Tetragonal FrLiMgTe2 from first principles

The starting structure is a guess, made by putting other elements into another crystal's structure, with its cell estimated from like compounds, by learned potentials and a fit to DFT's volumes.

Structure relaxed by HSE06 in our DFT code. Relaxed separately: r2SCAN (our DFT code) and the machine-learned potential PET-MAD-S 1.6.

Computing times, on virtual CPUs of a shared AMD EPYC server
Method | k-points | One run
HSE06 (our DFT code) | 6×6×6 | 65 s on 4 CPUs
HSE06 (VASP) | 3×3×3 | not given
r2SCAN (our DFT code) | 6×6×6 | 45 s on 1 CPU
r2SCAN+D3(BJ)-ATM (our DFT code) | 6×6×6 | 22 s on 1 CPU
HISS (our DFT code) | 3×3×3 | 46 s on 1 CPU
PET-MAD-S 1.6 | n/a | under 1 s on 1 CPU
One run is the wall time to compute the 5-atom cell from scratch, at fixed geometry with those k-points, plus any analysis of its bands, orbitals and charges, which differs between methods. Semilocal runs correct the energies, forces and stresses of HSE06 (VASP) for a coarse k-mesh, and a single run's time leaves them out.

Spin-orbit coupling is left out of the properties listed below, though the crystal holds Te.

The crystal is tetragonal (I-4m2). Its primitive cell in fractional coordinates:
a, b, c = 4.667, 4.667, 8.648 Å; α, β, γ = 74.34°, 74.34°, 90°
Li 0.25 0.75 0.5
Mg 0.75 0.25 0.5
Te 0.3488 0.3488 0.3023
Te 0.6512 0.6512 0.6977
Fr 0 0 0

Li has 4 Te at 2.82 Å; Mg has 4 Te at 2.82 Å.

Property | Method and value
Band gap (eV) | HSE06 gives 3.08, r2SCAN gives 2.91
Formation energy (eV/atom) | HSE06 gives −1.197, r2SCAN gives −1.255, PET-MAD-S 1.6 gives −1.243
Volume per atom (Å³) | HSE06 gives 34.82, r2SCAN gives 34.92, PET-MAD-S 1.6 gives 34.76
Bulk modulus (GPa) | PET-MAD-S 1.6 gives 19
Harmonic-mean electron mass (m_e) | r2SCAN gives 0.213

In HSE06 the gap is direct; the valence edge is mainly Te p; the conduction edge is mainly Te s and Mg s. r2SCAN+D3(BJ)-ATM in our DFT code disagrees on the harmonic-mean electron mass, giving 0.380 m_e.

At 0 K, PBEsol in our DFT code finds no imaginary vibration at the zone centre.